Relaxed structures: P4/nmm PrSF(001) on P4/nmm LaSF(001)

1 cell of PrSF(001) on 1 of LaSF(001), with [010] along [100]; the film is strained by +1.7% and +1.7% in the plane and −1.7% along its normal. The learned potential PET-MAD placed the film on the substrate, for up to three pairs of terminations. DFT then relaxed up to 6 Å on each side of the interface, with the rest of the substrate held and the rest of the film rigid, and the same atoms of each slab alone.

The interface (12 F, 6 La, 6 Pr and 12 S atoms), relaxed in r2SCAN+rVV10:
36
Lattice="4.0386 0 0 0 4.0386 0 0 0 53.76" pbc="T T F"
S 2.022 0.001 7.057
La 0.004 2.014 7.953
F 2.022 2.016 9.568
F 0.006 4.034 9.57
La 2.022 4.037 11.174
S 0 2.019 11.998
S 2.019 0 14.103
La 0 2.019 14.925
F 0 0 16.517
F 2.019 2.019 16.517
La 2.019 0 18.108
S 0 2.019 18.93
S 2.019 0 21.036
La 0 2.019 21.865
F 2.019 2.018 23.464
F 4.037 4.037 23.465
La 2.018 4.037 25.062
S 4.037 2.017 25.894
S 2.018 4.036 27.99
Pr 4.037 2.016 28.803
F 2.018 2.016 30.364
F 4.038 4.035 30.364
Pr 2.018 4.035 31.921
S 4.038 2.016 32.739
S 2.019 4.035 34.812
Pr 4.038 2.016 35.625
F 2.018 2.015 37.178
F 4.038 4.035 37.181
Pr 2.019 4.035 38.733
S 4.038 2.016 39.546
S 2.019 4.035 41.62
Pr 4.036 2.013 42.453
F 2.02 2.011 44.053
F 0.004 4.034 44.054
Pr 2.019 4.033 45.672
S 4.037 2.019 46.566

The strained slab of P4/nmm PrSF(001) alone (6 F, 6 Pr and 6 S atoms), relaxed in r2SCAN+rVV10:
18
Lattice="4.0386 0 0 0 4.0386 0 0 0 32" pbc="T T F"
S 2.017 4.035 6.729
Pr 4.036 2.016 7.629
F 2.017 2.015 9.191
F 4.036 4.035 9.191
Pr 2.017 4.035 10.738
S 4.036 2.015 11.559
S 2.017 4.034 13.632
Pr 4.036 2.015 14.445
F 2.017 2.015 15.998
F 4.036 4.035 16.001
Pr 2.017 4.035 17.553
S 4.036 2.015 18.366
S 2.017 4.034 20.44
Pr 4.035 2.013 21.273
F 2.019 2.011 22.873
F 0.003 4.034 22.875
Pr 2.018 4.033 24.492
S 4.036 2.019 25.386
